Relaxed structures from a DFT study of these cases:
- Al vacancy in Al3Ti (I4/mmm)
- Ti on Al's site in Al3Ti (I4/mmm)
- Ti on Al's site paired with interstitial Al in Al3Ti (I4/mmm)
- interstitial Ti in Al3Ti (I4/mmm)
- Ti vacancy in Al3Ti (I4/mmm)
- Al on Ti's site in Al3Ti (I4/mmm)

They can include metastable forms and reference structures, such as a clean host or a free molecule. Learned potentials proposed many of the starting structures, and made any amorphous part.

A periodic cell (Al82Ti26), relaxed in r2SCAN:
108
Lattice="-11.474 0 0 0 11.474 0 5.737 -5.737 -12.8422" pbc="T T T"
Al -3.826 -3.825 -12.817
Ti -5.731 -1.92 -12.818
Ti -1.921 -1.92 -12.818
Ti -5.731 5.744 -12.818
Ti -1.921 5.744 -12.818
Al -5.782 -3.825 -10.697
Al -1.869 -3.825 -10.697
Al 1.911 -3.825 -10.7
Al -3.826 -1.868 -10.697
Al 0.009 -1.9 -10.698
Al 3.813 -1.9 -10.698
Al -5.751 0.01 -10.698
Al -1.901 0.01 -10.698
Al 1.911 0.006 -10.709
Al -3.826 1.912 -10.7
Al 0.005 1.912 -10.709
Al 3.817 1.912 -10.709
Al -5.751 3.814 -10.698
Al -1.901 3.814 -10.698
Al 1.911 3.818 -10.709
Al -3.826 5.693 -10.697
Al 0.009 5.724 -10.698
Al 3.813 5.724 -10.698
Al -3.826 -3.824 -8.562
Ti 0.009 -3.825 -8.562
Ti 3.814 -3.825 -8.562
Al -5.764 -1.886 -8.562
Al -1.887 -1.887 -8.562
Al 1.911 -1.908 -8.562
Ti -3.826 0.009 -8.562
Ti 0.015 0.016 -8.562
Ti 3.807 0.016 -8.562
Al -5.742 1.912 -8.562
Al -1.909 1.912 -8.562
Al 1.911 1.912 -8.562
Ti -3.826 3.815 -8.562
Ti 0.015 3.808 -8.562
Ti 3.807 3.808 -8.562
Al -5.764 5.711 -8.562
Al -1.888 5.711 -8.562
Al 1.911 5.733 -8.562
Al -7.661 -1.9 -6.426
Al -3.826 -1.868 -6.427
Al 0.009 -1.9 -6.426
Al -5.751 0.01 -6.426
Al -1.901 0.01 -6.426
Al 1.911 0.006 -6.415
Al -7.657 1.912 -6.415
Al -3.826 1.912 -6.424
Al 0.005 1.912 -6.415
Al -5.751 3.814 -6.426
Al -1.901 3.814 -6.426
Al 1.911 3.818 -6.415
Al -7.661 5.724 -6.426
Al -3.826 5.693 -6.427
Al 0.009 5.724 -6.426
Al -5.782 7.649 -6.427
Al -1.869 7.649 -6.427
Al 1.911 7.649 -6.424
Ti -5.731 -1.92 -4.305
Ti -1.921 -1.92 -4.306
Ti 1.911 -1.907 -4.276
Al -7.649 -0.001 -4.274
Al -3.826 0.007 -4.281
Al -0.003 -0.002 -4.274
Ti -9.563 1.912 -4.267
Ti -5.743 1.912 -4.276
Ti -1.908 1.912 -4.276
Al -7.649 3.826 -4.274
Al -3.826 3.817 -4.282
Al -0.003 3.826 -4.274
Ti -5.731 5.744 -4.306
Ti -1.921 5.744 -4.306
Ti 1.911 5.732 -4.276
Al -7.658 7.649 -4.281
Al -3.826 7.649 -4.307
Al 0.006 7.649 -4.282
Al -9.563 0.001 -2.133
Al -5.737 0.001 -2.141
Al -1.915 0.001 -2.141
Al -7.652 1.912 -2.133
Al -3.826 1.912 -2.141
Al 0 1.912 -2.133
Al -9.563 3.823 -2.133
Al -5.736 3.823 -2.141
Al -1.915 3.823 -2.141
Al -7.652 5.738 -2.141
Al -3.826 5.738 -2.149
Al 0 5.739 -2.141
Al -9.563 7.649 -2.141
Al -5.737 7.649 -2.149
Al -1.915 7.649 -2.149
Al -7.652 9.56 -2.141
Al -3.826 9.56 -2.149
Al 0 9.56 -2.141
Al -5.731 1.912 0
Al -1.921 1.912 0
Ti -3.826 3.83 -0.006
Al -9.563 5.744 -0.001
Al -5.739 5.735 -0.008
Al -1.912 5.735 -0.008
Ti -7.645 7.649 -0.006
Ti -3.826 7.649 -0.015
Ti -0.006 7.649 -0.006
Al -9.563 9.554 0
Al -5.74 9.563 -0.008
Al -1.912 9.563 -0.008
Ti -3.826 11.469 -0.006

A periodic cell (Al80Ti28), relaxed in r2SCAN:
108
Lattice="-11.474 0 0 0 11.474 0 5.737 -5.737 -12.8422" pbc="T T T"
Al -3.825 -3.825 -12.822
Al 0.002 -3.824 -12.838
Al 3.823 -3.824 -12.838
Ti -5.735 -1.914 -12.834
Ti -1.915 -1.914 -12.834
Al -3.825 0.002 -12.839
Al -3.825 3.823 -12.838
Ti -5.735 5.739 -12.834
Ti -1.915 5.739 -12.834
Al -5.737 -3.824 -10.69
Al -1.912 -3.825 -10.69
Al 1.912 -3.825 -10.701
Al -3.825 -1.912 -10.691
Al 0 -1.913 -10.702
Al 3.825 -1.912 -10.702
Al -5.737 0 -10.702
Al -1.912 0 -10.701
Al 1.912 0 -10.713
Al -3.825 1.912 -10.701
Al 0 1.913 -10.713
Al 3.825 1.912 -10.713
Al -5.737 3.825 -10.701
Al -1.912 3.825 -10.702
Al 1.912 3.825 -10.713
Al -3.825 5.737 -10.69
Al 0 5.737 -10.702
Al 3.825 5.737 -10.701
Al 1.912 -1.914 -8.565
Ti -3.825 -0.005 -8.552
Ti 0.002 0.002 -8.569
Ti 3.822 0.002 -8.569
Al -5.735 1.912 -8.565
Al -1.914 1.912 -8.564
Al 1.912 1.912 -8.581
Ti -3.825 3.83 -8.552
Ti 0.002 3.823 -8.569
Ti 3.822 3.822 -8.569
Al 1.912 5.739 -8.565
Ti -7.644 7.65 -8.552
Ti -0.005 7.649 -8.552
Al -5.738 -1.911 -8.55
Al -1.911 -1.911 -8.55
Al -5.739 5.736 -8.549
Al -1.911 5.736 -8.55
Ti -3.825 7.649 -8.531
Al -7.661 -1.906 -6.425
Al -3.824 -1.898 -6.393
Al 0.011 -1.906 -6.425
Al -5.743 0.012 -6.425
Al -1.906 0.012 -6.425
Al 1.912 0.008 -6.43
Al -7.657 1.912 -6.43
Al -3.824 1.912 -6.428
Al 0.007 1.913 -6.43
Al -5.744 3.813 -6.425
Al -1.906 3.814 -6.425
Al 1.912 3.817 -6.43
Al -7.661 5.73 -6.425
Al -3.825 5.723 -6.394
Al 0.012 5.73 -6.425
Al -5.752 7.65 -6.394
Al -1.898 7.649 -6.394
Al 1.912 7.65 -6.428
Ti -5.783 -1.867 -4.28
Ti -1.866 -1.866 -4.28
Ti 1.912 -1.91 -4.28
Al -7.665 0.016 -4.281
Al -3.825 0.005 -4.279
Al 0.015 0.016 -4.28
Ti -5.739 1.912 -4.28
Ti -1.91 1.913 -4.28
Ti 1.912 1.912 -4.28
Al -7.665 3.81 -4.28
Al -3.825 3.82 -4.281
Al 0.015 3.81 -4.281
Ti -5.782 5.692 -4.281
Ti -1.867 5.691 -4.281
Ti 1.912 5.735 -4.28
Al -7.654 7.65 -4.281
Ti -3.825 7.65 -4.28
Al 0.004 7.649 -4.281
Al -3.825 5.723 -2.167
Al -5.751 7.65 -2.167
Al -1.898 7.649 -2.167
Al -3.825 9.576 -2.167
Al -9.562 0.008 -2.131
Al -5.743 0.012 -2.136
Al -1.906 0.012 -2.135
Al -7.657 1.912 -2.131
Al -3.824 1.913 -2.133
Al 0.007 1.913 -2.131
Al -9.562 3.817 -2.131
Al -5.743 3.813 -2.136
Al -1.906 3.814 -2.136
Al -7.661 5.731 -2.136
Al 0.012 5.731 -2.136
Al -9.562 7.65 -2.133
Al -7.661 9.569 -2.136
Al 0.011 9.568 -2.136
Ti -3.825 3.83 -0.008
Al -5.739 5.736 -0.012
Al -1.911 5.736 -0.013
Ti -7.644 7.65 -0.008
Ti -3.825 7.649 -0.03
Ti -0.005 7.649 -0.008
Al -5.738 9.563 -0.012
Al -1.911 9.563 -0.011
Ti -3.825 11.469 -0.008

A periodic cell (Al80Ti28), relaxed in r2SCAN:
108
Lattice="-11.474 0 0 0 11.474 0 5.737 -5.737 -12.8422" pbc="T T T"
Ti 1.912 -5.735 -12.836
Al -3.825 -3.825 -12.84
Al -3.825 0 -12.84
Ti 1.912 1.911 -12.836
Al -5.743 -3.813 -10.695
Al -1.907 -3.813 -10.695
Al 1.913 -3.829 -10.708
Al -3.825 -1.912 -10.71
Al 0.005 -1.913 -10.705
Al 3.819 -1.912 -10.705
Al -5.743 -0.012 -10.695
Al -1.906 -0.012 -10.695
Al 1.912 0.004 -10.708
Al -3.825 1.909 -10.693
Al -0.001 1.914 -10.703
Al 3.826 1.914 -10.702
Al -5.736 3.824 -10.699
Al -1.913 3.825 -10.699
Al 1.912 3.825 -10.704
Al -3.825 5.739 -10.693
Al -0.001 5.735 -10.702
Al 3.826 5.735 -10.702
Ti 3.808 -3.83 -8.57
Al 1.912 -1.913 -8.574
Ti -3.824 0 -8.552
Ti 0.018 0.004 -8.57
Ti 3.807 0.005 -8.57
Al -5.749 1.917 -8.554
Al -1.9 1.917 -8.554
Al 1.912 1.918 -8.565
Ti -3.825 3.824 -8.553
Ti 0.002 3.825 -8.56
Ti 3.823 3.824 -8.56
Al -5.749 5.732 -8.555
Al -1.9 5.732 -8.554
Al 1.913 5.73 -8.565
Ti -3.825 7.649 -8.552
Ti 0.017 7.644 -8.57
Al -5.737 -1.912 -8.54
Al -1.913 -1.913 -8.539
Al -7.647 -1.912 -6.432
Ti -3.825 -1.912 -6.42
Al -0.002 -1.913 -6.432
Al -5.751 0.014 -6.42
Al -1.899 0.014 -6.421
Al 1.912 0.003 -6.423
Al -7.651 1.914 -6.421
Al -3.824 1.91 -6.41
Al 0.002 1.914 -6.421
Al -5.74 3.824 -6.419
Al -1.909 3.825 -6.42
Al 1.912 3.825 -6.421
Al -7.651 5.735 -6.421
Al -3.825 5.739 -6.41
Al 0.002 5.736 -6.421
Al -5.751 7.635 -6.421
Al -1.899 7.636 -6.421
Al 1.913 7.646 -6.423
Ti -5.737 -1.912 -4.29
Ti -1.912 -1.913 -4.29
Ti 1.912 -1.913 -4.289
Al -7.655 0.012 -4.288
Al -3.825 -0.001 -4.299
Al 0.005 0.012 -4.289
Ti -5.742 1.929 -4.272
Ti -1.907 1.93 -4.272
Ti 1.912 1.914 -4.282
Al -7.656 3.824 -4.277
Al -3.825 3.824 -4.269
Al 0.006 3.825 -4.277
Ti -5.742 5.719 -4.272
Ti -1.908 5.719 -4.272
Ti 1.913 5.736 -4.282
Al -7.654 7.637 -4.289
Al -3.825 7.65 -4.301
Al 0.005 7.637 -4.289
Al -9.562 -0.001 -2.143
Al -5.726 0.006 -2.146
Al -1.924 0.006 -2.147
Al -7.652 1.911 -2.14
Al -3.824 1.918 -2.137
Al 0.002 1.911 -2.14
Al -9.562 3.825 -2.138
Al -5.741 3.824 -2.135
Al -1.908 3.825 -2.135
Al -7.651 5.738 -2.14
Al -3.825 5.731 -2.137
Al 0.002 5.738 -2.14
Al -5.726 7.644 -2.147
Al -1.924 7.644 -2.147
Al -9.562 7.65 -2.143
Al -7.647 9.561 -2.149
Al -3.825 9.562 -2.131
Al -0.003 9.561 -2.149
Al -5.737 1.912 0
Al -1.912 1.913 0
Ti -7.647 3.825 -0.006
Ti -3.825 3.825 0
Ti -0.002 3.825 -0.006
Al -5.737 5.737 0
Al -1.913 5.737 0
Ti -11.473 7.65 0
Ti -7.651 7.651 0
Al -9.562 9.561 0
Al -5.737 9.562 -0.002
Al -1.912 9.562 -0.002
Ti -11.473 11.473 0
Ti -7.651 11.473 0
